Relaxed crystal structures

Li2Zn3P2H2 (R-3m), relaxed in r2SCAN:
{"group": "R-3m", "cell": {"a": 3.979, "c": 33.205}, "sites": [["Li", "6c", 0, 0, 0.1379], ["Zn", "3a", 0, 0, 0], ["Zn", "6c", 0, 0, 0.2504], ["P", "6c", 0, 0, 0.0661], ["H", "6c", 0, 0, 0.1957]]}

Li2Zn3P2H2 (P42/nmc), relaxed in r2SCAN:
{"group": "P4_2/nmc", "origin": 1, "cell": {"a": 4.059, "c": 17.437}, "sites": [["Zn", "2a", 0, 0, 0], ["Zn", "4c", 0, 0, 0.3699], ["P", "4d", 0, 0.5, 0.0751], ["Li", "4d", 0, 0.5, 0.2245], ["H", "4c", 0, 0, 0.2673]]}

Li2Zn3P2H2 (I-42d), relaxed in r2SCAN:
{"group": "I-42d", "cell": {"a": 4.098, "c": 30.454}, "sites": [["Zn", "4a", 0, 0, 0], ["Zn", "8c", 0, 0, 0.4182], ["P", "8c", 0, 0, 0.2061], ["Li", "8c", 0, 0, 0.0926], ["H", "8d", 0.3931, 0.25, 0.125]]}

Li2Zn3P2H2 (Pmm2), relaxed in r2SCAN:
{"group": "Pmm2", "cell": {"a": 3.996, "b": 3.999, "c": 83.375}, "sites": [["Zn", "1a", 0, 0, 0.0055], ["Zn", "1d", 0.5, 0.5, 0.0091], ["Zn", "1b", 0, 0.5, 0.0318], ["Zn", "1c", 0.5, 0, 0.0286], ["P", "1a", 0, 0, 0.0499], ["P", "1d", 0.5, 0.5, 0.0848], ["P", "1a", 0, 0, 0.1192], ["P", "1d", 0.5, 0.5, 0.1536], ["P", "1a", 0, 0, 0.1879], ["P", "1d", 0.5, 0.5, 0.2223], ["P", "1a", 0, 0, 0.2567], ["P", "1d", 0.5, 0.5, 0.2911], ["P", "1a", 0, 0, 0.3255], ["P", "1d", 0.5, 0.5, 0.3598], ["P", "1a", 0, 0, 0.3942], ["P", "1d", 0.5, 0.5, 0.4286], ["P", "1a", 0, 0, 0.463], ["P", "1d", 0.5, 0.5, 0.4973], ["P", "1a", 0, 0, 0.5317], ["P", "1d", 0.5, 0.5, 0.5662], ["Zn", "1c", 0.5, 0, 0.0677], ["Zn", "1b", 0, 0.5, 0.102], ["Zn", "1c", 0.5, 0, 0.1364], ["Zn", "1b", 0, 0.5, 0.1708], ["Zn", "1c", 0.5, 0, 0.2051], ["Zn", "1b", 0, 0.5, 0.2395], ["Zn", "1c", 0.5, 0, 0.2739], ["Zn", "1b", 0, 0.5, 0.3083], ["Zn", "1c", 0.5, 0, 0.3427], ["Zn", "1b", 0, 0.5, 0.377], ["Zn", "1c", 0.5, 0, 0.4114], ["Zn", "1b", 0, 0.5, 0.4458], ["Zn", "1c", 0.5, 0, 0.4802], ["Zn", "1b", 0, 0.5, 0.5146], ["Zn", "1c", 0.5, 0, 0.5489], ["Zn", "1b", 0, 0.5, 0.5843], ["Li", "1b", 0, 0.5, 0.0673], ["Li", "1c", 0.5, 0, 0.102], ["Li", "1b", 0, 0.5, 0.1364], ["Li", "1c", 0.5, 0, 0.1708], ["Li", "1b", 0, 0.5, 0.2051], ["Li", "1c", 0.5, 0, 0.2395], ["Li", "1b", 0, 0.5, 0.2739], ["Li", "1c", 0.5, 0, 0.3083], ["Li", "1b", 0, 0.5, 0.3426], ["Li", "1c", 0.5, 0, 0.377], ["Li", "1b", 0, 0.5, 0.4114], ["Li", "1c", 0.5, 0, 0.4458], ["Li", "1b", 0, 0.5, 0.4802], ["Li", "1c", 0.5, 0, 0.5145], ["Li", "1b", 0, 0.5, 0.549], ["Li", "1c", 0.5, 0, 0.5836], ["Zn", "1a", 0, 0, 0.6053], ["Zn", "1d", 0.5, 0.5, 0.6075], ["Zn", "1b", 0, 0.5, 0.6281], ["Zn", "1c", 0.5, 0, 0.6269], ["H", "2e", 0.0928, 0, 0.6721], ["H", "2h", 0.5, 0.4073, 0.7125], ["H", "2e", 0.0927, 0, 0.7536], ["H", "2h", 0.5, 0.4073, 0.7942], ["H", "2e", 0.0927, 0, 0.8349], ["H", "2h", 0.5, 0.4073, 0.8756], ["H", "2e", 0.0927, 0, 0.9161], ["H", "2h", 0.5, 0.4073, 0.956]]}

Li2Zn3P2H2 (P3m1), relaxed in r2SCAN:
{"group": "P3m1", "cell": {"a": 4.049, "c": 87.823}, "sites": [["P", "1a", 0, 0, 0.125], ["P", "1b", "1/3", "2/3", 0.1625], ["P", "1c", "2/3", "1/3", 0.2], ["P", "1a", 0, 0, 0.2376], ["P", "1b", "1/3", "2/3", 0.2751], ["P", "1c", "2/3", "1/3", 0.3126], ["P", "1a", 0, 0, 0.3501], ["P", "1b", "1/3", "2/3", 0.3876], ["P", "1c", "2/3", "1/3", 0.4252], ["P", "1a", 0, 0, 0.4627], ["P", "1b", "1/3", "2/3", 0.5002], ["P", "1c", "2/3", "1/3", 0.5377], ["P", "1a", 0, 0, 0.5752], ["P", "1b", "1/3", "2/3", 0.6128], ["P", "1c", "2/3", "1/3", 0.6503], ["P", "1a", 0, 0, 0.6883], ["Zn", "1c", "2/3", "1/3", 0.1138], ["Zn", "1a", 0, 0, 0.1535], ["Zn", "1b", "1/3", "2/3", 0.1908], ["Zn", "1c", "2/3", "1/3", 0.2284], ["Zn", "1a", 0, 0, 0.2659], ["Zn", "1b", "1/3", "2/3", 0.3034], ["Zn", "1c", "2/3", "1/3", 0.3409], ["Zn", "1a", 0, 0, 0.3784], ["Zn", "1b", "1/3", "2/3", 0.416], ["Zn", "1c", "2/3", "1/3", 0.4535], ["Zn", "1a", 0, 0, 0.491], ["Zn", "1b", "1/3", "2/3", 0.5285], ["Zn", "1c", "2/3", "1/3", 0.5661], ["Zn", "1a", 0, 0, 0.6036], ["Zn", "1b", "1/3", "2/3", 0.6413], ["Zn", "1c", "2/3", "1/3", 0.6791], ["Li", "1b", "1/3", "2/3", 0.1342], ["Li", "1c", "2/3", "1/3", 0.172], ["Li", "1a", 0, 0, 0.2095], ["Li", "1b", "1/3", "2/3", 0.2471], ["Li", "1c", "2/3", "1/3", 0.2846], ["Li", "1a", 0, 0, 0.3221], ["Li", "1b", "1/3", "2/3", 0.3596], ["Li", "1c", "2/3", "1/3", 0.3972], ["Li", "1a", 0, 0, 0.4347], ["Li", "1b", "1/3", "2/3", 0.4722], ["Li", "1c", "2/3", "1/3", 0.5097], ["Li", "1a", 0, 0, 0.5473], ["Li", "1b", "1/3", "2/3", 0.5848], ["Li", "1c", "2/3", "1/3", 0.6224], ["Li", "1a", 0, 0, 0.6605], ["Li", "1b", "1/3", "2/3", 0.6983], ["Zn", "1a", 0, 0, 0.0975], ["Zn", "1c", "2/3", "1/3", 0.0839], ["Zn", "1a", 0, 0, 0.0698], ["Zn", "1b", "1/3", "2/3", 0.0635], ["Zn", "1c", "2/3", "1/3", 0.0526], ["Zn", "1b", "1/3", "2/3", 0.034], ["Zn", "1c", "2/3", "1/3", 0.0237], ["Zn", "1a", 0, 0, 0.0179], ["H", "1a", 0, 0, 0.7284], ["H", "1a", 0, 0, 0.7368], ["H", "1c", "2/3", "1/3", 0.7645], ["H", "1c", "2/3", "1/3", 0.7729], ["H", "1b", "1/3", "2/3", 0.8004], ["H", "1b", "1/3", "2/3", 0.8089], ["H", "1a", 0, 0, 0.8373], ["H", "1a", 0, 0, 0.8458], ["H", "1c", "2/3", "1/3", 0.8733], ["H", "1c", "2/3", "1/3", 0.8818], ["H", "1b", "1/3", "2/3", 0.909], ["H", "1b", "1/3", "2/3", 0.9174], ["H", "1a", 0, 0, 0.9444], ["H", "1a", 0, 0, 0.9529], ["H", "1b", "1/3", "2/3", 0.9795], ["H", "1b", "1/3", "2/3", 0.988]]}

Li2Zn3P2H2 (P-3m1), relaxed in r2SCAN:
{"group": "P-3m1", "cell": {"a": 4.032, "c": 88.265}, "sites": [["Zn", "2d", "1/3", "2/3", 0.004], ["Zn", "2c", 0, 0, 0.0145], ["Zn", "2d", "2/3", "1/3", 0.028], ["Zn", "2c", 0, 0, 0.0417], ["P", "2c", 0, 0, 0.0688], ["P", "2d", "1/3", "2/3", 0.1063], ["P", "2d", "2/3", "1/3", 0.1439], ["P", "2c", 0, 0, 0.1815], ["P", "2d", "1/3", "2/3", 0.2191], ["P", "2d", "2/3", "1/3", 0.2567], ["P", "2c", 0, 0, 0.2943], ["P", "2d", "1/3", "2/3", 0.3323], ["Zn", "2d", "2/3", "1/3", 0.0578], ["Zn", "2c", 0, 0, 0.0977], ["Zn", "2d", "1/3", "2/3", 0.1351], ["Zn", "2d", "2/3", "1/3", 0.1727], ["Zn", "2c", 0, 0, 0.2103], ["Zn", "2d", "1/3", "2/3", 0.2479], ["Zn", "2d", "2/3", "1/3", 0.2855], ["Zn", "2c", 0, 0, 0.3232], ["Li", "2d", "1/3", "2/3", 0.0783], ["Li", "2d", "2/3", "1/3", 0.1163], ["Li", "2c", 0, 0, 0.1539], ["Li", "2d", "1/3", "2/3", 0.1915], ["Li", "2d", "2/3", "1/3", 0.2291], ["Li", "2c", 0, 0, 0.2667], ["Li", "2d", "1/3", "2/3", 0.3047], ["Li", "2d", "2/3", "1/3", 0.3423], ["H", "2d", "1/3", "2/3", 0.3722], ["H", "2d", "1/3", "2/3", 0.3806], ["H", "2d", "2/3", "1/3", 0.4079], ["H", "2d", "2/3", "1/3", 0.4163], ["H", "2c", 0, 0, 0.4432], ["H", "2c", 0, 0, 0.4516], ["H", "2d", "1/3", "2/3", 0.4782], ["H", "2d", "1/3", "2/3", 0.4866]]}

Li2Zn3P2H2 (P21), relaxed in r2SCAN:
{"group": "P2_1", "cell": {"a": 5.558, "b": 5.693, "c": 8.303, "beta": 91.73}, "sites": [["Li", "2a", 0.1999, 0, 0.1361], ["Li", "2a", 0.2478, 0.4763, 0.5004], ["Zn", "2a", 0.2449, 0.9784, 0.4992], ["Zn", "2a", 0.2827, 0.5253, 0.177], ["Zn", "2a", 0.3033, 0.4289, 0.8216], ["P", "2a", 0.0064, 0.2249, 0.6701], ["P", "2a", 0.494, 0.2292, 0.3215], ["H", "2a", 0.1459, 0.4747, 0.9936], ["H", "2a", 0.4647, 0.7536, 0.1098]]}

Li2Zn3P2H2 (P21), relaxed in r2SCAN:
{"group": "P2_1", "cell": {"a": 5.686, "b": 5.606, "c": 33.675, "beta": 89.38}, "sites": [["H", "2a", 0.7737, 0.3991, -0.0069], ["Zn", "2a", 0.6907, 0.397, 0.0402], ["Zn", "2a", 0.3849, -0.0975, 0.0478], ["H", "2a", 0.5385, 0.1527, 0.0505], ["H", "2a", 0.5469, 0.6518, 0.0535], ["H", "2a", 0.9465, 0.3657, 0.0631], ["H", "2a", 0.1805, -0.0752, 0.0839], ["Zn", "2a", 0.0515, 0.1758, 0.0977], ["H", "2a", 0.2117, 0.3746, 0.1218], ["H", "2a", 0.8256, 0.0949, 0.1267], ["H", "2a", 0.5499, 0.6796, 0.1464], ["Li", "2a", 0.7935, 0.4183, 0.1577], ["Zn", "2a", 0.3148, 0.4951, 0.1647], ["Zn", "2a", 0.7226, 0.9113, 0.1655], ["P", "2a", 0.5145, 0.2005, 0.2027], ["P", "2a", 0.0206, 0.7038, 0.2008], ["Zn", "2a", 0.2619, -0.0463, 0.2438], ["Zn", "2a", 0.7697, 0.4478, 0.2437], ["Li", "2a", 0.2604, 0.4502, 0.2457], ["Li", "2a", 0.7697, -0.0463, 0.2457], ["P", "2a", 0.0136, 0.2005, 0.2876], ["P", "2a", 0.5135, 0.701, 0.2864], ["Zn", "2a", 0.2619, 0.4509, 0.3297], ["Zn", "2a", 0.7599, -0.0495, 0.3298], ["Li", "2a", 0.262, -0.05, 0.3295], ["Li", "2a", 0.7597, 0.4516, 0.3294], ["P", "2a", 0.5082, 0.2008, 0.3723], ["P", "2a", 0.0081, 0.7006, 0.3722], ["Zn", "2a", 0.2551, -0.0491, 0.4148], ["Zn", "2a", 0.7558, 0.4506, 0.4148], ["Li", "2a", 0.2552, 0.4507, 0.4148], ["Li", "2a", 0.7557, -0.0493, 0.4148], ["P", "2a", 0.0027, 0.2007, 0.4574], ["P", "2a", 0.5027, 0.7007, 0.4574], ["Zn", "2a", 0.2501, 0.4507, 0.5], ["Li", "2a", 0.2501, -0.0493, 0.5]]}

Li2Zn3P2H2 (P1), relaxed in r2SCAN:
{"group": "P1", "cell": {"a": 4.049, "b": 4.049, "c": 87.839, "alpha": 89.76, "beta": 90.26, "gamma": 120.01}, "sites": [["P", "1a", 0, 0, 0.125], ["P", "1a", 0.3358, 0.6646, 0.1625], ["P", "1a", 0.6717, 0.3291, 0.2], ["P", "1a", 0.0076, -0.0063, 0.2375], ["P", "1a", 0.3435, 0.6583, 0.275], ["P", "1a", 0.6793, 0.3228, 0.3126], ["P", "1a", 0.0152, -0.0126, 0.3501], ["P", "1a", 0.3511, 0.652, 0.3876], ["P", "1a", 0.687, 0.3166, 0.4251], ["P", "1a", 0.0229, -0.0188, 0.4626], ["P", "1a", 0.3588, 0.6458, 0.5001], ["P", "1a", 0.6947, 0.3104, 0.5376], ["P", "1a", 0.0306, -0.025, 0.5751], ["P", "1a", 0.3665, 0.6397, 0.6126], ["P", "1a", 0.7025, 0.3042, 0.6502], ["P", "1a", 0.0384, -0.0313, 0.6882], ["Zn", "1a", 0.6659, 0.3339, 0.1138], ["Zn", "1a", 0.0019, -0.0016, 0.1535], ["Zn", "1a", 0.3377, 0.663, 0.1908], ["Zn", "1a", 0.6736, 0.3275, 0.2283], ["Zn", "1a", 0.0095, -0.0079, 0.2658], ["Zn", "1a", 0.3454, 0.6567, 0.3034], ["Zn", "1a", 0.6813, 0.3212, 0.3409], ["Zn", "1a", 0.0171, -0.0142, 0.3784], ["Zn", "1a", 0.353, 0.6504, 0.4159], ["Zn", "1a", 0.6889, 0.315, 0.4534], ["Zn", "1a", 0.0248, -0.0204, 0.4909], ["Zn", "1a", 0.3607, 0.6442, 0.5284], ["Zn", "1a", 0.6966, 0.3089, 0.566], ["Zn", "1a", 0.0326, -0.0265, 0.6035], ["Zn", "1a", 0.3685, 0.6381, 0.6412], ["Zn", "1a", 0.7046, 0.3025, 0.679], ["Li", "1a", 0.3339, 0.6662, 0.1342], ["Li", "1a", 0.6698, 0.3307, 0.172], ["Li", "1a", 0.0057, -0.0047, 0.2095], ["Li", "1a", 0.3416, 0.6598, 0.247], ["Li", "1a", 0.6774, 0.3244, 0.2846], ["Li", "1a", 0.0133, -0.011, 0.3221], ["Li", "1a", 0.3492, 0.6536, 0.3596], ["Li", "1a", 0.6851, 0.3182, 0.3971], ["Li", "1a", 0.021, -0.0172, 0.4346], ["Li", "1a", 0.3569, 0.6474, 0.4721], ["Li", "1a", 0.6928, 0.312, 0.5096], ["Li", "1a", 0.0287, -0.0234, 0.5471], ["Li", "1a", 0.3646, 0.6412, 0.5847], ["Li", "1a", 0.7006, 0.3058, 0.6223], ["Li", "1a", 0.0366, -0.0296, 0.6604], ["Li", "1a", 0.3724, 0.6349, 0.6982], ["Zn", "1a", -0.002, 0.0015, 0.0975], ["Zn", "1a", 0.6638, 0.3356, 0.0839], ["Zn", "1a", -0.0037, 0.0032, 0.0698], ["Zn", "1a", 0.3292, 0.6702, 0.0635], ["Zn", "1a", 0.6618, 0.3375, 0.0526], ["Zn", "1a", 0.328, 0.673, 0.034], ["Zn", "1a", 0.6606, 0.3401, 0.0237], ["Zn", "1a", 0.9936, 1.0073, 0.018], ["H", "1a", 0.2647, 0.7412, 0.7216], ["H", "1a", 0.3657, 0.6392, 0.7242], ["H", "1a", 0.6857, 0.3239, 0.7539], ["H", "1a", 0.6047, 0.3995, 0.7596], ["H", "1a", 0.9169, 0.0939, 0.7917], ["H", "1a", 0.0019, 1.0182, 0.7972], ["H", "1a", 0.3311, 0.7095, 0.8301], ["H", "1a", 0.2486, 0.7776, 0.836], ["H", "1a", 0.5666, 0.4646, 0.8678], ["H", "1a", 0.6371, 0.3762, 0.8734], ["H", "1a", -0.0937, 1.0253, 0.9049], ["H", "1a", 0.8658, 0.1349, 0.9106], ["H", "1a", 0.6483, 0.3871, 0.9464], ["H", "1a", 0.6642, 0.526, 0.9405], ["H", "1a", 0.3144, 0.6554, 0.9794], ["H", "1a", 0.3186, 0.6698, 0.9879]]}

Li2Zn3P2H2 (P212121), relaxed in r2SCAN:
{"group": "P2_12_12_1", "cell": {"a": 4.083, "b": 5.766, "c": 21.618}, "sites": [["Li", "4a", 0.2458, 0.2248, 0.3967], ["Li", "4a", 0.25, 0.8047, 0.7052], ["Zn", "4a", 0.1872, 0.4148, 0.5127], ["Zn", "4a", 0.2465, 0.2758, 0.8824], ["Zn", "4a", 0.2489, 0.2946, 0.7022], ["P", "4a", 0.245, 0.4485, 0.1127], ["P", "4a", 0.2501, 0.5472, 0.7958], ["H", "4a", 0.2231, 0.8652, 0.9917], ["H", "4a", 0.2323, 0.457, 0.9459]]}
